Relaxed crystal structures

Er3NiSi3 (C2/m), relaxed in r2SCAN:
{"group": "C2/m", "cell": {"a": 10.211, "b": 4.145, "c": 13.398, "beta": 110.67}, "sites": [["Er", "4i", 0.0305, 0, 0.3807], ["Er", "4i", 0.101, 0, 0.9213], ["Er", "4i", 0.2478, 0, 0.2279], ["Ni", "4i", 0.252, 0, 0.5979], ["Si", "4i", 0.3614, 0, 0.4572], ["Si", "4i", 0.3849, 0, 0.9235], ["Si", "4i", 0.4527, 0, 0.7634]]}

WNiSi (P3m1), relaxed in r2SCAN:
{"group": "P3m1", "cell": {"a": 4.807, "c": 7.396}, "sites": [["W", "1b", "1/3", "2/3", 0.063], ["W", "1b", "1/3", "2/3", 0.451], ["W", "1c", "2/3", "1/3", 0.5628], ["W", "1c", "2/3", "1/3", 0.9335], ["Ni", "1a", 0, 0, -0.0127], ["Si", "1a", 0, 0, 0.4794], ["Ni", "3d", 0.8287, 0.1713, 0.2499], ["Si", "3d", 0.1693, 0.8307, 0.7552]]}

Nb4Ni4Si7 (I4/mmm), relaxed in r2SCAN:
{"group": "I4/mmm", "cell": {"a": 12.553, "c": 4.981}, "sites": [["Nb", "8h", 0.1351, 0.1351, 0], ["Nb", "8j", 0.3082, 0.5, 0], ["Ni", "16k", 0.148, 0.648, 0.25], ["Si", "8i", 0.2925, 0, 0], ["Si", "8h", 0.2916, 0.2916, 0], ["Si", "8j", 0.0933, 0.5, 0], ["Si", "4e", 0, 0, 0.2494]]}

Ta3MoNi4Si4 (Pm), relaxed in r2SCAN:
{"group": "Pm", "cell": {"a": 6.16, "b": 3.631, "c": 7.016, "beta": 90.57}, "sites": [["Mo", "1a", 0.016, 0, 0.676], ["Ta", "1b", 0.4775, 0.5, 0.1824], ["Ta", "1b", 0.9804, 0.5, 0.3383], ["Ta", "1a", 0.5118, 0, 0.834], ["Ni", "1a", 0.151, 0, 0.08], ["Ni", "1b", 0.3426, 0.5, 0.5795], ["Ni", "1b", 0.8405, 0.5, 0.9409], ["Ni", "1a", 0.6561, 0, 0.4381], ["Si", "1a", 0.78, 0, 0.1257], ["Si", "1b", 0.7167, 0.5, 0.6293], ["Si", "1b", 0.2067, 0.5, 0.887], ["Si", "1a", 0.2822, 0, 0.3965]]}

Ta4Ni3CuSi4 (Pm), relaxed in r2SCAN:
{"group": "Pm", "cell": {"a": 6.203, "b": 3.669, "c": 7.047, "beta": 90}, "sites": [["Ta", "1a", 0.016, 0, 0.676], ["Ta", "1b", 0.4883, 0.5, 0.1795], ["Ta", "1b", 0.9865, 0.5, 0.3297], ["Ta", "1a", 0.5173, 0, 0.8261], ["Cu", "1a", 0.164, 0, 0.0777], ["Ni", "1b", 0.3451, 0.5, 0.5751], ["Ni", "1b", 0.8432, 0.5, 0.9298], ["Ni", "1a", 0.662, 0, 0.4308], ["Si", "1a", 0.784, 0, 0.1171], ["Si", "1b", 0.7163, 0.5, 0.6169], ["Si", "1b", 0.2183, 0.5, 0.8832], ["Si", "1a", 0.2912, 0, 0.3938]]}

Ta4Ni4GeSi3 (Pm), relaxed in r2SCAN:
{"group": "Pm", "cell": {"a": 6.205, "b": 3.686, "c": 7.046, "beta": 89.62}, "sites": [["Ta", "1a", 0.016, 0, 0.677], ["Ta", "1b", 0.4785, 0.5, 0.1775], ["Ta", "1b", 0.9863, 0.5, 0.3258], ["Ta", "1a", 0.5122, 0, 0.8218], ["Ni", "1a", 0.1654, 0, 0.0727], ["Ni", "1b", 0.3447, 0.5, 0.5706], ["Ni", "1b", 0.8398, 0.5, 0.9206], ["Ni", "1a", 0.6501, 0, 0.4373], ["Ge", "1a", 0.783, 0, 0.1164], ["Si", "1b", 0.7174, 0.5, 0.6139], ["Si", "1b", 0.2136, 0.5, 0.8865], ["Si", "1a", 0.2818, 0, 0.3871]]}

Ta8Ni8GeSi7 (Pm), relaxed in r2SCAN:
{"group": "Pm", "cell": {"a": 6.192, "b": 7.356, "c": 7.027, "beta": 89.81}, "sites": [["Ta", "1a", 0.016, 0, 0.677], ["Ta", "1b", 0.0162, 0.5, 0.677], ["Ta", "2c", 0.4811, 0.2541, 0.1771], ["Ta", "2c", 0.9848, 0.2519, 0.3243], ["Ta", "1a", 0.5143, 0, 0.8205], ["Ta", "1b", 0.5137, 0.5, 0.8243], ["Ni", "1a", 0.1667, 0, 0.0722], ["Ni", "1b", 0.1548, 0.5, 0.0708], ["Ni", "2c", 0.3442, 0.2492, 0.5704], ["Ni", "2c", 0.8416, 0.2556, 0.9253], ["Ni", "1a", 0.6498, 0, 0.4362], ["Ni", "1b", 0.6561, 0.5, 0.431], ["Ge", "1a", 0.783, 0, 0.115], ["Si", "1b", 0.7824, 0.5, 0.1158], ["Si", "2c", 0.7173, 0.2508, 0.6143], ["Si", "2c", 0.2152, 0.2497, 0.8861], ["Si", "1a", 0.2813, 0, 0.3856], ["Si", "1b", 0.2829, 0.5, 0.3872]]}

Ta8Ni8GeSi7 (Pm), relaxed in r2SCAN:
{"group": "Pm", "cell": {"a": 6.174, "b": 7.471, "c": 6.98, "beta": 89.99}, "sites": [["Ta", "1a", 0.0041, 0, 0.6929], ["Ta", "1b", 0.016, 0.5, 0.677], ["Ta", "2c", 0.4922, 0.2498, 0.1761], ["Ta", "2c", 0.993, 0.2535, 0.3124], ["Ta", "1a", 0.5234, 0, 0.8259], ["Ta", "1b", 0.5041, 0.5, 0.824], ["Ni", "1a", 0.1879, 0, 0.0798], ["Ni", "1b", 0.1561, 0.5, 0.0715], ["Ni", "2c", 0.3365, 0.2496, 0.5757], ["Ni", "2c", 0.8359, 0.2647, 0.919], ["Ge", "1a", 0.6971, 0, 0.399], ["Ni", "1b", 0.6619, 0.5, 0.4252], ["Ni", "1a", 0.8032, 0, 0.0904], ["Si", "1b", 0.7828, 0.5, 0.1125], ["Si", "2c", 0.7143, 0.2598, 0.6143], ["Si", "2c", 0.2107, 0.2483, 0.8939], ["Si", "1a", 0.2782, 0, 0.3976], ["Si", "1b", 0.2894, 0.5, 0.388]]}

Ta8Ni8GeSi7 (Pm), relaxed in r2SCAN:
{"group": "Pm", "cell": {"a": 6.144, "b": 7.614, "c": 6.999, "beta": 91.66}, "sites": [["Ta", "1a", 0.016, 0, 0.677], ["Ta", "1b", 0.0194, 0.5, 0.6862], ["Ta", "2c", 0.4816, 0.2772, 0.2075], ["Ta", "2c", 0.9794, 0.2401, 0.326], ["Ge", "1a", 0.4614, 0, 0.751], ["Ta", "1b", 0.5176, 0.5, 0.8298], ["Ni", "1a", 0.1598, 0, 0.0619], ["Ni", "1b", 0.1454, 0.5, 0.0764], ["Ni", "2c", 0.3388, 0.2505, 0.5824], ["Ni", "2c", 0.8609, 0.265, 0.9387], ["Ni", "1a", 0.6583, 0, 0.4293], ["Ni", "1b", 0.6732, 0.5, 0.4443], ["Ta", "1a", 0.6962, 0, 0.0573], ["Si", "1b", 0.7865, 0.5, 0.1268], ["Si", "2c", 0.7195, 0.2514, 0.6205], ["Si", "2c", 0.2291, 0.2543, 0.9012], ["Si", "1a", 0.2844, 0, 0.375], ["Si", "1b", 0.2691, 0.5, 0.399]]}
